Relaxed structures from a DFT study of Te on O's site at the prismatic stacking fault on (11-20) in ZnO (P63mc)

They can include metastable forms and reference structures, such as a clean host or a free molecule. Learned potentials proposed many of the starting structures, and made any amorphous part.

A guest at one site (O119TeZn120), relaxed in r2SCAN:
240
Lattice="10.4233 0 0 0 11.2085 0 -2.6058 0 24.4823" pbc="T T T"
Zn 5.213 0.956 0.685
O 0.622 4.674 0.739
O 5.825 4.665 0.718
Zn 7.794 4.671 0.719
Zn -0.023 6.535 0.73
Zn 5.22 6.537 0.714
O 8.43 6.535 0.717
O 0.658 10.258 0.715
Zn 2.643 10.274 0.686
O 5.802 10.275 0.68
Zn 7.776 10.261 0.71
Zn -0.013 0.889 0.782
O 8.45 0.898 0.762
Zn 2.596 4.723 0.817
O 3.248 6.55 0.783
O 3.231 0.947 0.862
O 5.825 1.865 2.338
Zn 7.794 1.865 2.343
Zn -0.019 3.73 2.343
Zn 5.207 3.733 2.336
O 8.431 3.73 2.329
O 0.618 7.477 2.333
O 5.837 7.484 2.328
Zn 7.811 7.48 2.329
Zn -0.006 9.344 2.333
Zn 5.202 9.349 2.315
O 8.441 9.344 2.327
O 3.229 9.362 2.341
O 0.626 1.87 2.363
O 3.228 3.736 2.387
Zn 2.595 7.51 2.361
Zn 2.6 1.876 2.466
O 0.617 4.675 3.95
O 5.831 4.678 3.948
Zn 7.806 4.676 3.942
Zn -0.011 6.54 3.947
Zn 5.204 6.545 3.938
O 8.437 6.54 3.942
O 0.62 10.278 3.947
O 5.836 10.272 3.937
Zn 7.811 10.276 3.942
Zn -0.018 0.931 3.971
O 3.24 0.923 4.034
Zn 5.212 0.93 3.955
O 8.434 0.935 3.957
Zn 2.593 4.694 3.983
O 3.227 6.552 3.962
Zn 2.598 10.278 3.958
O 0.619 1.876 5.572
Zn 2.594 1.887 5.613
O 5.835 1.875 5.567
Zn 7.807 1.88 5.566
Zn -0.012 3.739 5.563
O 3.228 3.747 5.584
Zn 5.204 3.738 5.56
O 8.437 3.744 5.558
O 0.621 7.475 5.558
Zn 2.597 7.485 5.575
O 5.833 7.475 5.557
Zn 7.808 7.48 5.554
Zn -0.009 9.338 5.559
O 3.229 9.344 5.572
Zn 5.204 9.34 5.553
O 8.44 9.344 5.557
Zn -0.012 0.924 7.173
O 3.233 0.942 7.205
Zn 5.204 0.927 7.171
O 8.44 0.943 7.173
O 0.622 4.672 7.172
Zn 2.595 4.694 7.187
O 5.834 4.671 7.174
Zn 7.806 4.688 7.165
Zn -0.012 6.532 7.165
Zn 5.204 6.533 7.165
O 8.439 6.549 7.167
O 3.231 6.551 7.182
O 0.624 10.274 7.168
Zn 2.599 10.292 7.175
O 5.835 10.272 7.167
Zn 7.807 10.29 7.163
O 0.635 1.87 8.774
Zn 2.607 1.889 8.814
O 5.846 1.868 8.78
Zn 7.818 1.886 8.791
Zn -0.001 3.732 8.791
Zn 5.214 3.732 8.795
O 8.45 3.75 8.776
O 3.241 3.751 8.79
O 0.635 7.471 8.771
Zn 2.608 7.492 8.8
O 5.846 7.471 8.776
Zn 7.818 7.488 8.788
Zn 0.001 9.333 8.787
Zn 5.214 9.335 8.79
O 3.242 9.353 8.784
O 8.451 9.352 8.773
Zn 0.019 0.964 10.358
O 3.269 0.994 10.389
Zn 5.235 0.968 10.372
O 8.475 0.992 10.373
O 0.659 4.624 10.372
Zn 2.627 4.65 10.381
O 5.869 4.621 10.382
Zn 7.837 4.647 10.37
Zn 0.02 6.584 10.367
O 3.265 6.608 10.387
Zn 5.233 6.581 10.374
O 8.475 6.606 10.377
O 0.66 10.214 10.374
Zn 2.629 10.245 10.381
O 5.871 10.216 10.381
Zn 7.839 10.24 10.371
O 0.664 0.998 12.212
O 5.87 0.996 12.238
Zn 7.836 0.97 12.236
O 3.265 4.623 12.245
Zn 5.232 4.649 12.248
O 8.475 4.621 12.235
Zn 0.02 4.652 12.233
O 0.66 6.609 12.23
O 5.87 6.607 12.241
Zn 7.837 6.581 12.243
Zn 0.025 10.248 12.24
O 3.264 10.219 12.248
Zn 5.232 10.245 12.248
O 8.479 10.22 12.237
Zn 2.63 0.972 12.251
Zn 2.628 6.583 12.253
Zn -0.004 1.898 13.778
O 3.243 1.872 13.842
Zn 5.214 1.888 13.82
O 8.448 1.872 13.827
Zn 2.609 3.735 13.832
Zn 7.815 3.736 13.821
O 0.635 3.756 13.823
O 5.844 3.753 13.844
Zn 0.001 7.494 13.814
Zn 5.214 7.488 13.832
O 8.451 7.47 13.841
Zn 2.61 9.336 13.839
Zn 7.82 9.335 13.824
O 0.636 9.353 13.834
O 5.847 9.352 13.845
O 3.241 7.471 13.85
O 0.637 0.932 15.365
Zn 2.606 0.922 15.45
O 5.831 0.944 15.439
Zn 7.799 0.923 15.426
Zn -0.013 4.706 15.42
O 8.437 4.67 15.445
O 0.624 6.561 15.436
Zn -0.008 10.29 15.445
O 8.44 10.273 15.447
O 3.228 4.674 15.453
Zn 5.201 4.687 15.459
Zn 2.598 6.537 15.465
O 5.834 6.549 15.454
Zn 7.806 6.533 15.451
O 3.234 10.268 15.464
Zn 5.206 10.287 15.458
Zn -0.006 1.881 16.933
O 8.443 1.869 17.032
O 0.623 3.74 17.01
Zn -0.01 7.514 17.036
O 3.22 1.864 17.061
Zn 5.19 1.87 17.053
Zn 2.602 3.731 17.063
O 5.826 3.735 17.067
Zn 7.799 3.728 17.052
O 3.232 7.482 17.071
Zn 5.206 7.484 17.066
O 8.436 7.476 17.061
Zn 2.597 9.348 17.084
O 5.836 9.348 17.068
Zn 7.813 9.343 17.061
O 0.624 9.367 17.056
O 0.626 0.949 18.536
O 5.845 0.901 18.634
Zn 7.804 0.889 18.614
Zn -0.01 4.726 18.582
O 0.642 6.552 18.614
Zn 2.608 0.956 18.714
O -1.983 4.674 18.657
O 3.22 4.665 18.681
Zn 5.189 4.673 18.678
Zn 2.614 6.537 18.685
O 5.825 6.538 18.679
Zn 7.795 6.535 18.666
O -1.948 10.258 18.681
Zn 0.037 10.276 18.712
O 3.196 10.275 18.719
Zn 5.17 10.263 18.686
Zn -0.179 2.073 19.924
O -2.12 1.9 20.236
O 3.417 1.902 20.239
O 0.623 3.843 20.212
Zn 7.809 9.285 20.245
Zn 5.393 1.894 20.258
Zn 2.607 3.696 20.298
O 5.844 3.798 20.314
Zn 7.804 3.81 20.307
Zn -0.001 7.336 20.276
O -1.979 7.422 20.303
O 3.222 7.442 20.321
Zn 5.193 7.446 20.311
O 0.625 9.195 20.259
O 5.848 9.301 20.259
Zn 2.608 9.328 20.355
Te 0.704 0.932 21.94
Zn 3.213 0.924 21.94
O 5.869 0.927 21.94
Zn 7.91 0.924 21.939
Zn 0.032 4.6 21.94
O 3.195 4.628 21.941
O -1.952 4.663 21.939
Zn 5.169 4.673 21.94
O 0.617 6.492 21.94
Zn 2.596 6.509 21.94
O 5.831 6.537 21.939
Zn 7.809 6.526 21.939
Zn -0.172 9.82 21.94
O -2.116 10.17 21.939
O 3.417 10.171 21.941
Zn 5.394 10.195 21.94
Zn 2.607 9.328 23.526
O -2.12 1.9 23.642
O 3.416 1.901 23.642
Zn 5.393 1.893 23.621
Zn 2.606 3.696 23.583
O 5.844 3.797 23.565
Zn 7.804 3.81 23.572
Zn -0.001 7.335 23.604
O -1.979 7.421 23.575
O 3.221 7.442 23.56
Zn 5.193 7.445 23.568
O 0.625 9.194 23.62
O 5.848 9.3 23.619
Zn 7.809 9.285 23.633
O 0.622 3.842 23.668
Zn -0.18 2.072 23.956

A guest at one site (O119TeZn120), relaxed in r2SCAN:
240
Lattice="10.4233 0 0 0 11.2085 0 -2.6058 0 24.4823" pbc="T T T"
Zn 5.215 0.922 0.663
Zn 5.214 6.499 0.72
Zn -0.011 6.612 0.708
O 8.452 6.6 0.702
Zn 2.607 10.138 0.741
O 0.629 10.224 0.712
O 5.829 10.244 0.697
Zn 7.8 10.248 0.705
O 3.233 0.788 0.757
Zn -0.007 0.879 0.77
O 8.456 0.894 0.757
O 0.488 4.702 0.779
O 6.025 4.704 0.78
Zn 8.001 4.696 0.758
O 3.23 6.645 0.805
Zn 2.428 4.875 1.093
O 0.66 1.852 2.334
Zn 2.645 1.869 2.305
O 5.804 1.869 2.299
Zn 7.778 1.856 2.33
Zn 5.215 3.759 2.305
O 5.827 7.467 2.338
Zn 7.796 7.474 2.338
Zn -0.021 9.338 2.349
Zn 5.222 9.34 2.333
O 8.432 9.339 2.337
Zn -0.011 3.692 2.401
O 8.452 3.702 2.382
O 0.624 7.477 2.358
Zn 2.598 7.527 2.436
O 3.25 9.353 2.403
O 3.233 3.75 2.482
Zn 5.204 0.943 3.934
O 8.443 0.94 3.947
O 8.433 6.534 3.948
O 5.839 10.286 3.947
Zn 7.812 10.284 3.949
Zn -0.004 0.938 3.953
O 3.231 0.958 3.961
O 0.628 4.673 3.982
O 5.827 4.667 3.957
Zn 7.796 4.67 3.962
Zn -0.017 6.532 3.962
O 3.23 6.54 4.006
Zn 5.209 6.535 3.955
O 0.62 10.28 3.953
Zn 2.597 10.314 3.98
Zn 2.602 4.68 4.085
O 0.622 1.872 5.567
Zn 2.6 1.876 5.577
O 5.838 1.866 5.557
Zn 7.813 1.874 5.561
Zn -0.016 3.733 5.591
Zn 5.214 3.731 5.574
O 8.436 3.741 5.578
O 0.619 7.477 5.57
Zn 2.595 7.499 5.603
O 5.834 7.48 5.568
Zn 7.808 7.482 5.561
Zn -0.009 9.342 5.567
Zn 5.206 9.346 5.558
O 8.44 9.346 5.563
O 3.229 9.358 5.582
O 3.242 3.729 5.654
Zn -0.008 0.927 7.175
O 3.232 0.944 7.19
Zn 5.205 0.928 7.168
O 8.442 0.944 7.176
O 0.622 4.675 7.191
Zn 2.594 4.699 7.229
O 5.838 4.674 7.186
Zn 7.808 4.692 7.181
Zn -0.011 6.536 7.178
Zn 5.205 6.535 7.176
O 3.231 6.556 7.202
O 8.44 6.553 7.176
O 0.624 10.275 7.177
Zn 2.598 10.296 7.19
O 5.836 10.274 7.175
Zn 7.808 10.291 7.17
O 0.637 1.867 8.783
Zn 2.611 1.884 8.808
O 5.847 1.866 8.782
Zn 7.819 1.883 8.797
Zn -0.001 3.727 8.805
O 3.246 3.745 8.817
Zn 5.217 3.731 8.804
O 8.451 3.747 8.787
O 0.635 7.477 8.784
Zn 2.608 7.498 8.819
O 5.846 7.475 8.787
Zn 7.818 7.493 8.797
Zn 0 9.339 8.799
Zn 5.216 9.339 8.799
O 3.243 9.358 8.796
O 8.451 9.356 8.782
Zn 0.023 0.974 10.379
O 3.266 1 10.396
Zn 5.234 0.975 10.38
O 8.477 1 10.386
O 0.661 4.624 10.38
Zn 2.629 4.646 10.401
O 5.871 4.622 10.39
Zn 7.837 4.647 10.378
Zn 0.021 6.583 10.376
O 3.267 6.608 10.399
Zn 5.234 6.582 10.383
O 8.476 6.607 10.384
O 0.66 10.223 10.384
O 5.871 10.224 10.389
Zn 7.839 10.249 10.379
Zn 2.629 10.251 10.39
O 0.661 0.999 12.243
O 5.872 1.002 12.247
Zn 0.019 4.646 12.238
O 8.475 4.621 12.242
O 0.66 6.607 12.239
O 5.871 6.608 12.249
Zn 7.839 6.581 12.25
O 8.476 10.223 12.245
Zn 0.022 10.25 12.248
Zn 2.629 0.975 12.262
Zn 7.839 0.973 12.252
O 3.268 4.625 12.259
Zn 5.235 4.648 12.255
Zn 2.628 6.584 12.263
O 3.266 10.224 12.254
Zn 5.234 10.25 12.255
Zn 0.004 1.884 13.83
Zn 5.215 1.884 13.837
O 8.453 1.866 13.848
O 0.639 3.745 13.82
Zn 2.611 3.73 13.84
O 5.846 3.748 13.847
Zn 7.817 3.729 13.823
Zn 0 7.498 13.819
Zn 5.214 7.493 13.836
O 8.451 7.475 13.845
Zn 2.61 9.34 13.842
Zn 7.818 9.339 13.832
O 0.637 9.357 13.842
O 3.242 1.866 13.859
O 3.242 7.477 13.856
O 5.846 9.357 13.852
O 0.626 0.944 15.447
Zn -0.012 4.699 15.409
O 8.439 4.675 15.44
O 0.625 6.556 15.435
Zn -0.009 10.296 15.448
Zn 2.599 0.928 15.471
O 5.837 0.945 15.458
Zn 7.809 0.927 15.457
O 3.232 4.675 15.456
Zn 5.203 4.692 15.453
Zn 2.599 6.535 15.465
Zn 7.806 6.536 15.453
O 5.834 6.554 15.459
O 3.231 10.275 15.465
Zn 5.203 10.292 15.465
O 8.441 10.274 15.455
O 0.636 3.729 16.983
Zn 7.801 3.733 17.041
Zn -0.011 7.499 17.034
Zn -0.007 1.876 17.06
O 3.233 1.866 17.082
Zn 5.207 1.874 17.074
O 8.439 1.872 17.066
Zn 2.608 3.731 17.065
O 5.83 3.741 17.057
O 3.228 7.48 17.072
Zn 5.203 7.482 17.074
O 8.436 7.477 17.063
Zn 2.6 9.347 17.08
O 5.834 9.346 17.073
Zn 7.808 9.342 17.067
O 0.623 9.357 17.054
Zn -0.005 4.68 18.552
O 0.624 6.54 18.63
Zn 2.598 0.943 18.704
O 5.837 0.94 18.688
Zn 7.813 0.938 18.681
O 0.625 0.958 18.676
O -1.979 4.673 18.652
O 3.221 4.668 18.681
Zn 5.19 4.67 18.673
Zn 2.603 6.535 18.683
O 5.827 6.535 18.687
Zn 7.8 6.533 18.672
O -1.987 10.28 18.681
Zn -0.01 10.314 18.656
O 3.233 10.287 18.691
Zn 5.207 10.284 18.686
Zn 7.806 3.692 20.233
O 0.627 3.75 20.155
Zn -0.009 7.527 20.2
O 0.643 9.353 20.233
O -1.946 1.852 20.3
Zn 0.039 1.869 20.331
O 3.198 1.869 20.338
Zn 5.172 1.856 20.306
O 5.846 3.702 20.254
Zn 2.609 3.759 20.333
O -1.982 7.477 20.276
O 3.222 7.468 20.3
Zn 5.19 7.474 20.297
Zn 2.616 9.34 20.304
O 5.826 9.339 20.299
Zn 7.796 9.338 20.285
Zn -0.178 4.875 21.543
O 0.624 6.645 21.831
O 0.627 0.788 21.879
O 5.85 0.894 21.879
Zn 7.811 0.879 21.864
O -2.118 4.702 21.855
O 3.419 4.704 21.858
Zn 5.395 4.696 21.877
Zn 2.608 6.499 21.917
O 5.846 6.6 21.933
Zn 7.806 6.612 21.926
Zn 0.001 10.138 21.895
O -1.977 10.224 21.923
O 3.223 10.245 21.941
Zn 5.195 10.248 21.931
Zn 2.609 0.923 21.974
Zn -0.17 1.414 23.559
O -2.114 1.764 23.559
O 3.419 1.765 23.56
Zn 5.396 1.789 23.559
Te 0.706 3.734 23.559
Zn 3.215 3.727 23.56
O 5.871 3.73 23.559
Zn 7.912 3.726 23.558
Zn 0.033 7.402 23.559
O 3.197 7.431 23.56
O -1.95 7.465 23.558
Zn 5.171 7.475 23.559
O 0.619 9.295 23.559
Zn 2.598 9.312 23.56
O 5.833 9.339 23.559
Zn 7.811 9.329 23.558
